Relaxed structures: amorphous SiO2/HfO2 with an oxide layer of 50% Sc and 50% Ti

Each slab has the added oxide between SiO2 below and HfO2 above. Learned potentials melted, quenched and relaxed it. DFT then relaxed only its middle, for up to 12 steps.

A slab (Hf24O110Sc4Si24Ti4), relaxed in r2SCAN:
166
Lattice="10.5 0 0 0 10.5 0 0 0 29" pbc="T T F"
O 3.696 0.195 5.458
O 1.957 2.213 5.496
O 0.95 10.071 5.545
O 6.264 9.827 5.658
O 7.103 7.134 5.831
O 8.821 9.131 5.841
Si 2.177 0.62 5.918
O 6.562 4.452 5.926
O 9.173 5.46 5.922
O 1.336 4.87 6.012
O 0.394 7.495 6.173
Si 5.102 0.3 6.314
O 3.919 3.954 6.27
Si 7.304 8.705 6.286
Si 10.387 9.056 6.329
O 5.554 1.892 6.434
Si 2.313 3.588 6.362
Si 7.601 5.665 6.368
Si 0.138 5.901 6.523
Si 5.445 3.518 6.728
O 2.238 0.575 7.526
O 4.855 10.169 7.799
O 2.057 3.175 7.909
O 6.982 8.707 7.899
O 10.259 9.547 7.872
O 7.612 5.646 7.991
O 0.058 5.784 8.137
O 5.776 3.847 8.318
Si 1.889 1.726 8.594
O 4.657 7.613 8.704
Si 5.565 8.991 8.664
O 0.335 1.472 8.99
Si 6.919 4.729 9.122
O 2.814 5.815 9.147
Si 10.296 10.442 9.2
Si 1.206 5.461 9.445
Si 4.287 6.396 9.737
O 8.864 0.224 9.895
O 7.822 3.707 9.899
O 5.754 5.623 9.946
O 2.757 1.963 9.98
O 5.875 9.584 10.099
O 1.203 3.998 10.228
O 0.713 9.6 10.23
O 0.679 6.348 10.714
Si 2.288 3.102 11.088
O 3.887 6.733 11.316
Si 8.811 0.802 11.425
O 9.376 7.949 11.379
Si 8.268 3.676 11.45
O 9.214 2.367 11.566
O 8.986 5.138 11.558
Si 0.05 9.089 11.62
Si 6.167 9.937 11.624
Si 9.905 6.452 11.716
O 3.334 4.209 11.783
O 7.304 0.556 11.878
O 4.858 0.177 12.237
O 9.837 10.389 12.293
O 1.847 2.261 12.396
O 6.471 8.568 12.407
O 7.057 3.532 12.476
Si 3.822 5.589 12.49
O 1.2 8.457 12.511
O 5.304 5.53 13.159
O 10.033 6.479 13.375
Sc 5.768 7.505 13.796
Si 4.603 10.447 13.809
O 3.073 6.179 13.882
O 3.975 8.947 13.955
Ti 1.898 1.501 14.086
O 10.383 1.983 14.091
Sc 6.528 4.207 14.172
Sc 2.096 8.373 14.16
O 3.68 1.156 14.316
O 8.7 4.376 14.411
O 7.388 6.419 14.353
Si 8.933 6.055 14.491
O 1.337 10.283 14.625
O 5.996 10.324 14.662
Si 9.881 3.299 14.845
O 0.557 4.435 14.994
O 6.409 2.439 15.453
O 8.658 10.359 15.735
Ti 3.812 6.034 15.801
O 5.052 7.356 15.825
Ti 7.055 0.584 15.92
Sc 10.449 0.67 15.888
O 1.706 2.128 15.873
O 4.99 4.604 15.903
O 9.545 6.565 15.92
O 1.948 7.212 15.946
O 9.232 2.569 16.128
Ti 0.871 5.636 16.303
O 2.526 4.805 16.844
Hf 5.654 3.161 17.219
O 6.57 9.834 17.304
O 0.331 9.332 17.458
O 0.162 4.207 17.637
O 7.423 4.272 17.588
O 3.665 9.467 17.648
O 7.214 1.699 17.727
O 3.886 2.092 17.731
Hf 1.948 2.836 17.74
O 0.199 1.545 17.849
O 3.731 6.854 17.782
O 7.257 7.165 17.771
Hf 9.148 7.953 17.81
O 0.398 6.787 17.905
Hf 5.397 8.222 17.886
Hf 2.058 8.229 18.036
Hf 8.931 2.94 18.108
O 5.315 4.441 18.891
O 8.839 9.569 19.033
Hf 7.187 5.595 19.14
Hf 7.065 0.273 19.218
Hf 3.78 0.434 19.186
Hf 0.178 0.146 19.254
Hf 3.682 5.517 19.307
O 2.061 4.305 19.382
Hf 0.262 5.387 19.358
O 5.435 9.539 19.498
O 1.934 9.619 19.492
O 2.026 1.628 19.583
O 8.971 4.384 19.575
O 9.046 6.901 19.589
O 5.486 1.57 19.731
O 8.941 1.576 19.708
O 2.034 6.916 19.727
O 5.492 6.87 19.664
O 0.233 0.481 21.347
O 3.73 0.481 21.346
O 7.235 0.481 21.346
O 0.235 5.73 21.345
O 3.738 5.732 21.346
O 7.239 5.731 21.343
O 0.238 3.009 21.545
O 3.739 3.008 21.546
O 7.24 3.01 21.543
O 0.238 8.258 21.541
O 3.738 8.26 21.541
O 7.236 8.259 21.538
Hf 1.987 1.897 21.832
Hf 5.49 1.899 21.831
Hf 8.988 1.896 21.832
Hf 1.988 7.148 21.828
Hf 5.487 7.147 21.826
Hf 8.987 7.147 21.826
Hf 0.238 4.483 22.933
Hf 3.739 4.483 22.933
Hf 7.24 4.486 22.931
Hf 0.236 9.733 22.931
Hf 3.736 9.734 22.931
Hf 7.236 9.731 22.93
O 1.985 0.528 23.305
O 5.484 0.529 23.303
O 8.986 0.53 23.307
O 1.988 5.778 23.301
O 5.49 5.779 23.3
O 8.987 5.782 23.304
O 1.987 3.337 23.36
O 5.491 3.339 23.357
O 8.989 3.34 23.357
O 1.986 8.588 23.353
O 5.487 8.587 23.354
O 8.985 8.588 23.35

A slab (Hf24O110Sc4Si24Ti4), relaxed in r2SCAN:
166
Lattice="10.5 0 0 0 10.5 0 0 0 29" pbc="T T F"
O 8.274 3.358 5.322
O 6.327 1.685 5.403
O 5.627 4.313 5.637
O 10.084 5.055 5.731
O 4.597 10.316 5.763
O 1.891 0.118 5.862
Si 6.782 3.162 5.894
O 0.167 2.249 6.036
Si 9.652 3.538 6.178
O 1.067 7.062 6.184
O 9.02 7.674 6.203
O 9.786 10.264 6.163
Si 5.993 0.391 6.331
O 7.184 9.766 6.265
O 3.271 8.268 6.403
O 3.303 5.57 6.478
Si 10.114 6.482 6.541
Si 3.222 9.884 6.483
Si 0.534 0.724 6.565
Si 8.67 9.215 6.694
Si 4.653 4.762 6.903
Si 2.508 6.942 6.895
O 6.888 3.154 7.522
O 4.352 3.371 7.739
O 9.363 3.619 7.761
O 5.704 0.952 7.855
O 5.41 5.811 7.869
O 3.261 10.345 8.035
O 9.987 6.098 8.133
O 0.81 0.624 8.195
Si 5.638 2.513 8.328
O 8.748 9.251 8.315
O 2.224 7.022 8.488
Si 9.175 4.836 8.8
O 6.569 7.898 8.813
Si 2.168 0.381 9.085
O 7.698 5.417 9.064
Si 6.348 6.304 9.069
O 1.819 4.608 9.303
O 2.68 1.912 9.543
Si 7.813 8.77 9.502
Si 1.79 6.185 9.776
O 5.867 2.502 9.934
Si 2.41 3.364 10.192
O 9.684 4.25 10.198
O 1.806 9.96 10.339
O 7.489 10.145 10.267
O 5.546 6.006 10.451
O 8.718 7.936 10.548
O 9.405 1.704 10.578
O 0.44 6.63 10.564
O 3.729 4.017 10.898
O 2.951 6.486 10.851
Si 10.093 3.039 11.171
Si 8.449 0.541 11.251
O 1.221 3.109 11.302
Si 4.218 5.552 11.273
Si 9.652 7.019 11.464
Si 6.096 2.369 11.56
O 8.599 5.888 11.9
O 7.247 1.302 12.035
O 6.789 3.755 12.068
Sc 0.976 9.752 12.086
O 9.472 10.143 12.102
O 4.731 1.964 12.342
O 9.648 3.338 12.728
O 1.756 0.92 12.789
O 4.35 5.811 12.837
O 10.356 7.593 12.86
Ti 8.081 4.627 13.013
Ti 3.178 1.807 13.342
O 2.371 8.831 13.523
Sc 3.475 7.004 14.045
O 7.597 7.891 13.969
O 5.813 10.284 14.049
O 2.558 3.28 14.061
Sc 0.684 3.91 14.162
O 6.988 5.277 14.274
O 9.733 5.372 14.272
O 1.625 6.04 14.253
Si 0.132 6.724 14.288
Ti 7.442 9.672 14.348
O 8.661 0.579 14.553
O 3.366 0.587 14.859
Si 6.779 6.77 14.875
Si 2.366 9.745 14.866
O 5.237 7.255 14.961
O 0.875 10.195 15.268
Ti 10.016 0.904 15.609
O 10.412 7.603 15.619
O 0.022 2.666 15.677
O 3.316 8.854 15.887
Hf 5.026 10.217 15.891
O 6.943 9.477 16.118
O 7.466 6.744 16.351
O 5.279 1.326 17.157
O 9.263 0.936 17.296
O 1.829 6.686 17.586
Hf 0.118 7.914 17.582
O 1.705 1.453 17.666
O 8.6 3.666 17.735
O 5.168 3.895 17.727
O 1.672 3.958 17.687
O 5.071 9.256 17.746
O 5.04 6.777 17.756
Hf 6.824 7.945 17.762
O 1.645 9.214 17.816
Hf 6.795 2.743 17.945
O 8.771 8.751 17.871
Hf 0.063 2.646 17.954
Sc 3.359 2.709 17.989
Hf 3.37 7.918 18.075
O 10.18 6.345 18.828
O 7.034 1.192 19.145
Hf 1.671 5.318 19.139
O 7.105 6.378 19.133
Hf 1.69 0.127 19.232
Hf 8.652 5.115 19.236
Hf 5.118 5.347 19.183
Hf 8.815 10.348 19.16
Hf 5.239 0.095 19.256
O 3.577 1.228 19.352
O 10.404 1.244 19.475
O 3.405 3.971 19.632
O 3.369 6.471 19.555
O 6.91 9.202 19.634
O 6.859 3.869 19.66
O 10.453 3.94 19.655
O 3.457 9.207 19.69
O 10.477 9.188 19.687
O 1.686 5.084 21.322
O 5.188 5.088 21.323
O 8.679 5.088 21.324
O 1.686 10.332 21.317
O 5.187 10.336 21.319
O 8.678 10.337 21.318
O 1.689 2.557 21.513
O 5.191 2.559 21.518
O 8.689 2.561 21.516
O 1.689 7.806 21.515
O 5.189 7.809 21.519
O 8.688 7.809 21.516
Hf 3.439 3.673 21.804
Hf 6.939 3.677 21.807
Hf 10.439 3.672 21.804
Hf 3.441 8.922 21.801
Hf 6.938 8.926 21.804
Hf 10.439 8.921 21.8
Hf 1.689 1.085 22.9
Hf 5.19 1.087 22.904
Hf 8.688 1.087 22.902
Hf 1.689 6.336 22.905
Hf 5.19 6.337 22.908
Hf 8.687 6.338 22.907
O 3.438 2.232 23.33
O 6.94 2.234 23.331
O 10.44 2.233 23.329
O 3.439 5.042 23.278
O 6.936 5.044 23.286
O 10.438 5.042 23.275
O 3.438 7.484 23.332
O 6.94 7.485 23.333
O 10.44 7.484 23.33
O 3.438 10.291 23.273
O 6.937 10.293 23.28
O 10.436 10.291 23.27

A slab (Hf24O110Sc4Si24Ti4), relaxed in r2SCAN:
166
Lattice="10.5 0 0 0 10.5 0 0 0 29" pbc="T T F"
O 8.019 7.15 5.299
O 6.321 9.27 5.404
O 5.318 6.712 5.551
O 4.869 4.063 5.692
O 8.17 0.663 5.754
O 5.598 1.404 5.926
O 0.346 6.641 5.946
Si 6.573 7.713 5.877
O 3.066 2.214 6.104
Si 6.651 0.181 6.191
O 2.818 5.676 6.198
O 0.367 1.914 6.342
Si 4.449 5.534 6.292
Si 9.285 6.987 6.338
Si 4.62 2.615 6.424
O 8.524 3.012 6.524
Si 9.27 1.555 6.619
O 1.88 10.378 6.67
Si 1.857 1.486 6.901
Si 1.638 6.504 6.948
O 9.398 8.479 6.99
O 8.886 5.684 7.22
O 2.342 7.92 7.268
O 6.735 7.722 7.497
Si 8.494 4.187 7.636
O 6.513 10.289 7.789
O 9.37 0.597 7.943
O 4.791 5.529 7.887
Si 1.972 9.331 7.903
O 4.869 2.918 8.026
Si 9.541 9.507 8.246
O 7.057 4.287 8.336
O 1.124 5.967 8.415
O 2.27 1.735 8.489
Si 6.81 8.898 8.607
O 9.59 3.572 8.664
Si 5.484 4.293 8.681
O 0.569 9.319 8.739
O 3.149 9.835 8.895
O 8.319 9.055 9.236
Si 2.991 0.771 9.667
O 5.704 8.463 9.666
Si 1.05 5.853 10.002
Si 9.707 3.574 10.26
O 5.344 4.614 10.252
O 4.445 1.081 10.376
O 2.405 5.046 10.421
O 10.244 5.065 10.581
O 0.28 2.488 10.683
O 0.93 7.264 10.807
O 2.046 0.724 11.007
O 8.31 3.215 10.971
Si 5.324 8.448 11.226
O 3.752 8.66 11.56
Si 5.494 5.327 11.705
Si 5.206 0.76 11.805
Si 1.274 1.923 11.815
O 5.75 6.944 11.767
O 6.027 9.832 11.77
Si 2.609 4.696 11.998
O 6.257 1.954 12.065
O 2.289 3.139 12.25
Si 7.38 3.094 12.276
Si 0.865 7.143 12.433
O 6.682 4.554 12.486
O 4.118 5 12.498
O 1.64 5.734 12.765
O 4.148 0.616 13.067
O 0.506 1.404 13.098
O 9.873 7.09 13.087
O 1.517 8.454 13.117
Ti 3.086 9.377 13.14
O 8.206 2.836 13.647
O 4.437 8.75 14.148
O 7.097 8.208 14.407
Sc 9.829 1.845 14.608
Si 9.816 6.741 14.678
Ti 5.539 7.39 14.922
O 8.936 5.495 15.016
O 6.027 5.607 15.037
O 0.897 6.454 15.044
O 2.479 10.066 15.017
O 9.413 0.023 15.31
Hf 4.359 0.329 15.345
Sc 7.689 4.063 15.278
O 6.355 0.391 15.516
O 3.761 2.18 15.594
O 3.638 6.601 15.636
O 9.524 7.973 15.735
Hf 7.73 9.447 15.792
Sc 0.723 9.564 15.851
O 0.877 2.017 15.998
Sc 4.594 4.593 16.029
O 8.98 2.826 16.273
O 6.181 3.277 16.352
O 2.519 4.451 16.373
Ti 2.017 6.4 16.396
O 5.741 8.204 16.545
Ti 2.389 2.713 16.779
O 1.157 8.027 17.196
O 4.584 0.31 17.471
O 0.644 0.057 17.613
Hf 6.041 1.836 17.734
O 0.635 5.641 17.689
O 4.936 5.675 17.735
O 8.047 8.583 17.704
O 7.939 0.809 17.758
Hf 9.971 1.824 17.76
O 8.025 5.955 17.829
Hf 9.799 7.206 17.932
O 4.106 2.983 18.084
Hf 6.359 7.136 18.133
O 1.332 2.773 18.393
O 6.472 3.329 19.096
O 9.509 3.353 19.058
O 2.929 8.568 19.146
Hf 0.871 4.511 19.298
Hf 4.595 4.485 19.293
Hf 1.229 9.615 19.294
Hf 4.384 9.877 19.314
Hf 8.019 9.965 19.294
Hf 8.009 4.596 19.367
O 9.939 8.544 19.378
O 6.091 8.623 19.388
O 9.69 0.64 19.731
O 6.211 0.658 19.706
O 2.738 5.269 19.683
O 2.722 0.53 19.818
O 6.266 5.838 19.84
O 9.744 5.859 19.793
O 0.991 4.656 21.43
O 4.486 4.657 21.432
O 7.995 4.66 21.432
O 0.986 9.907 21.425
O 4.496 9.908 21.426
O 7.99 9.909 21.425
O 0.994 1.935 21.613
O 4.489 1.936 21.618
O 7.992 1.935 21.618
O 0.992 7.181 21.623
O 4.491 7.184 21.62
O 7.989 7.184 21.621
Hf 2.74 0.818 21.904
Hf 6.24 0.819 21.906
Hf 9.742 0.816 21.905
Hf 2.74 6.065 21.915
Hf 6.239 6.068 21.912
Hf 9.74 6.065 21.915
Hf 0.993 3.4 23.011
Hf 4.49 3.401 23.013
Hf 7.993 3.401 23.011
Hf 0.991 8.651 23.009
Hf 4.492 8.652 23.009
Hf 7.99 8.655 23.01
O 2.74 2.248 23.438
O 6.24 2.254 23.434
O 9.744 2.251 23.431
O 2.736 4.691 23.389
O 6.241 4.694 23.383
O 9.745 4.694 23.389
O 2.743 7.502 23.441
O 6.239 7.504 23.438
O 9.739 7.504 23.438
O 2.738 9.942 23.372
O 6.242 9.947 23.381
O 9.74 9.945 23.38

A slab (Hf24O110Sc4Si24Ti4), relaxed in r2SCAN:
166
Lattice="10.5 0 0 0 10.5 0 0 0 29" pbc="T T F"
O 5.676 0.878 5.236
O 5.989 3.707 5.368
O 4.788 8.552 5.452
O 7.83 5.786 5.643
O 5.156 6.067 5.998
Si 5.959 2.256 6.118
Si 6.423 5.077 6.144
O -0.001 6.681 6.091
O 2.629 6.923 6.13
Si 5.198 10.013 6.055
Si 4.192 7.309 6.358
O 2.158 2.069 6.512
O 1.403 4.589 6.507
Si 8.938 6.659 6.498
O 8.448 8.192 6.491
O 8.978 0.225 6.726
O 7.445 2.252 6.741
O 3.774 10.405 6.724
Si 1.363 6.176 6.831
O 10.113 2.678 7.034
O 6.44 9.789 7.076
O 4.737 2.256 7.218
Si 1.163 3.161 7.194
Si 3.377 1.341 7.308
Si 8.837 1.728 7.338
Si 8.029 9.513 7.284
O 6.666 4.734 7.738
O 8.926 6.031 8.009
O 4.245 7.67 7.955
O 1.363 6.406 8.458
O 6.693 7.176 8.579
O 1.645 3.34 8.749
Si 7.486 5.762 8.692
O 2.813 1.052 8.805
O 8.643 1.626 8.946
O 8.263 9.516 8.894
Si 5.213 7.354 9.196
Si 2.204 2.177 9.738
Si 8.144 0.367 9.817
O 4.74 6.107 10.102
Si 0.883 6.243 10.11
O 5.179 8.714 10.114
O 7.616 5.239 10.162
O 6.647 0.453 10.397
O 1.072 1.228 10.376
O 10.29 7.363 10.564
O 3.367 2.782 10.651
O 0.324 4.792 10.833
O 2.276 6.524 10.897
O 9.228 0.238 11.066
Si 6.038 9.605 11.16
O 5.949 3.531 11.334
Si 3.764 6.213 11.422
Si 7.29 4.412 11.489
Si 0.143 0.932 11.628
O 7.348 8.769 11.592
Sc 9.273 8.549 11.739
Si 4.388 3.332 11.777
O 8.601 3.531 11.759
Si 10.17 3.924 12.093
O 3.816 4.777 12.192
O 0.191 2.37 12.339
O 4.332 7.298 12.45
O 5.135 10.209 12.386
O 0.571 10.12 12.504
O 7.205 5.525 12.659
O 4.34 2.265 12.971
Si 4.605 0.762 13.518
O 8.706 7.624 13.544
O 10.283 4.596 13.55
Si 7.593 6.466 13.883
O 2.19 8.137 13.993
O 3.174 0.24 14.102
Ti 1.6 9.751 14.081
Hf 4.066 7.308 14.432
O 5.793 0.949 14.628
O 6.162 6.677 14.689
O 9.478 1.935 15.028
O 3.366 5.627 15.126
Sc 9.521 3.817 15.25
O 8.387 5.789 15.184
O 0.11 9.646 15.197
O 6.513 3.555 15.3
Sc 9.55 7.857 15.477
Si 6.076 2.05 15.795
O 4.29 8.351 16.063
Sc 9.149 0.458 16.182
O 0.74 7.072 16.242
O 8.11 8.959 16.23
Hf 6.616 5.281 16.323
Hf 1.931 5.504 16.413
O 4.671 2.199 16.618
O 0.519 4.025 16.63
O 7.336 1.552 16.737
O 8.206 4.472 17.468
O 5.349 4.573 17.724
O 6.234 6.927 17.675
O 2.391 1.848 17.949
O 2.597 6.849 17.861
O 9.371 7.128 17.903
O 9.858 9.728 17.882
O 9.661 1.97 17.951
O 2.634 4.28 17.979
Hf 4.293 8.32 18.027
O 2.478 9.395 17.965
Hf 7.697 8.342 18.146
O 5.965 9.6 18.058
Ti 4.195 2.894 18.239
Hf 0.799 8.117 18.205
Ti 0.905 2.867 18.299
Ti 7.811 2.744 18.392
O 6.048 2.409 18.73
Hf 2.504 0.289 19.445
Hf 5.943 5.56 19.449
Hf 9.317 5.615 19.371
Hf 9.662 0.36 19.523
Hf 5.984 0.457 19.545
Hf 2.644 5.598 19.528
O 4.156 1.466 19.596
O 0.734 6.597 19.564
O 4.358 6.78 19.586
O 7.914 1.388 19.714
O 0.614 4.088 19.701
O 7.679 6.682 19.728
O 0.825 1.47 19.776
O 7.835 4.096 19.878
O 0.776 9.352 19.948
O 7.866 9.42 19.872
O 4.236 9.481 19.91
O 4.244 4.192 19.956
O 2.514 0.032 21.57
O 6.013 0.036 21.571
O 9.506 0.037 21.571
O 2.515 5.282 21.569
O 6.012 5.285 21.569
O 9.506 5.286 21.57
O 2.518 2.756 21.761
O 6.018 2.759 21.767
O 9.518 2.76 21.767
O 2.519 8.007 21.762
O 6.019 8.009 21.767
O 9.517 8.011 21.767
Hf 0.768 3.873 22.053
Hf 4.268 3.874 22.054
Hf 7.767 3.876 22.056
Hf 0.769 9.123 22.054
Hf 4.269 9.123 22.055
Hf 7.767 9.126 22.058
Hf 2.518 1.287 23.154
Hf 6.018 1.288 23.157
Hf 9.517 1.29 23.156
Hf 2.518 6.536 23.152
Hf 6.018 6.536 23.155
Hf 9.517 6.539 23.155
O 0.765 5.244 23.522
O 4.268 5.243 23.525
O 7.763 5.246 23.528
O 0.765 10.494 23.523
O 4.269 10.493 23.526
O 7.763 10.497 23.531
O 0.77 2.435 23.58
O 4.266 2.435 23.581
O 7.769 2.438 23.582
O 0.77 7.684 23.579
O 4.267 7.685 23.581
O 7.769 7.688 23.583

A slab (Hf24O110Sc4Si24Ti4), relaxed in r2SCAN:
166
Lattice="10.5 0 0 0 10.5 0 0 0 29" pbc="T T F"
O 1.223 1.496 5.446
O 0.797 4.043 5.438
O 8.543 4.627 5.414
O 10.306 6.548 5.436
O 3.434 2.932 5.73
O 5.775 4.204 5.675
O 0.224 9.252 5.774
Si 10.056 5 5.919
Si 1.808 2.898 6.054
Si 1.114 0.074 6.227
Si 7.151 4.893 6.238
O 6.842 6.506 6.27
O 2.092 7.518 6.266
Si 0.482 7.724 6.319
O 2.669 10.062 6.28
Si 4.738 3.371 6.632
O 4.549 8.046 6.576
Si 3.081 8.616 6.914
Si 5.918 7.465 7.207
O 5.706 2.26 7.403
O 10.038 4.964 7.55
O 0.391 0.531 7.595
O 1.788 3.089 7.692
O 7.397 4.171 7.685
O 6.677 8.809 7.689
O 8.363 1.619 7.78
O 4.088 4.281 7.829
O 0.072 7.45 7.894
Si 7.131 2.637 8.17
Si 9.507 0.617 8.402
O 5.611 6.534 8.5
O 2.691 8.867 8.479
O 8.942 9.605 8.507
Si 2.647 4.184 8.564
O 1.87 5.605 8.554
Si 0.286 5.98 8.575
Si 7.537 9.067 9.035
O 4.686 0.161 9.067
O 2.222 0.792 9.458
Si 3.229 10.067 9.464
O 10.222 1.544 9.659
O 6.651 2.26 9.667
O 7.477 7.69 9.892
O 2.24 3.371 9.955
O 10.158 5.832 10.019
Si 6.155 6.737 10.041
O 6.957 10.22 10.033
Si 5.811 0.889 10.059
Si 1.284 1.949 10.089
O 4.907 7.46 10.795
O 6.579 5.48 10.991
O 3.252 9.492 11.007
O 5.011 1.272 11.383
Si 10.213 5.605 11.624
O 1.426 1.772 11.695
Si 4.138 8.407 11.83
O 10.468 4.079 12.036
O 0.94 6.531 12.148
O 8.804 6.221 12.168
Sc 3.436 1.635 12.434
Si 7.376 5.499 12.439
O 3.132 7.644 12.877
O 5.142 9.092 12.893
O 3.012 3.566 13.051
O 7.777 4.066 13.142
Sc 0.886 2.925 13.312
Si 1.712 7.044 13.45
O 6.483 6.217 13.581
O 9.63 0.004 14.013
O 1.777 1.041 13.954
O 4.332 1.299 14.19
O 0.705 8.029 14.301
O 7.043 1.319 14.531
Si 8.719 4.016 14.486
O 2.207 5.939 14.521
Ti 0.899 10.011 14.507
O 9.377 2.482 14.557
O 9.924 5.082 14.58
Ti 4.5 8.819 14.61
Ti 3.164 4.397 14.663
Si 8.639 0.982 14.854
O 2.898 9.416 14.854
Si 5.581 1.133 15.208
O 1.96 3.263 15.356
O 4.759 4.601 15.645
Hf 6.428 6.109 15.581
O 5.393 10.074 15.749
Sc 2.778 1.364 15.817
O 7.819 4.308 15.809
Sc 9.884 6.763 15.763
O 5.069 7.556 15.842
O 8.024 7.254 15.93
O 1.07 10.486 16.177
O 8.571 0.368 16.323
O 4.91 1.998 16.416
O 10.253 8.191 17.4
O 9.961 5.597 17.504
O 3.161 0.171 17.608
Hf 4.875 3.768 17.634
O 6.465 5.421 17.631
O 2.878 2.737 17.675
O 3.063 8.141 17.73
O 6.755 2.886 17.782
O 10.298 3.098 17.817
O 3.004 5.17 17.812
Hf 4.776 9.393 17.809
Hf 8.42 4.054 17.927
Hf 8.573 9.564 17.863
Hf 1.42 9.35 18.04
O 6.625 10.253 17.982
O 10.239 0.093 18.199
Ti 1.48 3.934 18.273
O 5.112 7.811 19.03
O 8.223 7.808 19.018
Hf 3.145 6.641 19.146
Hf 10.061 6.764 19.133
Hf 6.655 1.404 19.234
Hf 3.164 1.421 19.291
O 4.867 2.538 19.348
Hf 6.59 6.53 19.309
Hf 10.144 1.632 19.371
O 1.299 7.774 19.428
O 8.405 2.611 19.469
O 1.267 5.259 19.638
O 8.388 5.283 19.631
O 4.76 10.49 19.647
O 1.602 0.017 19.737
O 8.361 0.096 19.725
O 1.454 2.658 19.664
O 4.866 5.323 19.709
O 3.127 1.189 21.357
O 6.633 1.189 21.358
O 10.121 1.192 21.362
O 3.137 6.444 21.363
O 6.631 6.442 21.366
O 10.131 6.444 21.371
O 3.131 3.915 21.548
O 6.631 3.914 21.557
O 10.128 3.918 21.561
O 3.127 9.164 21.556
O 6.631 9.161 21.559
O 10.126 9.164 21.563
Hf 1.382 5.034 21.847
Hf 4.881 5.033 21.845
Hf 1.377 10.281 21.846
Hf 4.88 10.277 21.84
Hf 8.377 10.281 21.847
Hf 8.379 5.034 21.853
Hf 3.129 2.446 22.939
Hf 6.628 2.441 22.944
Hf 10.127 2.446 22.947
Hf 3.13 7.695 22.95
Hf 6.629 7.694 22.953
Hf 10.128 7.697 22.957
O 4.88 1.15 23.309
O 1.377 1.154 23.314
O 8.375 1.151 23.32
O 1.387 6.402 23.322
O 4.88 6.399 23.323
O 8.378 6.401 23.328
O 1.382 3.594 23.369
O 4.876 3.592 23.37
O 8.376 3.593 23.377
O 1.378 8.845 23.377
O 4.878 8.843 23.373
O 8.376 8.845 23.381
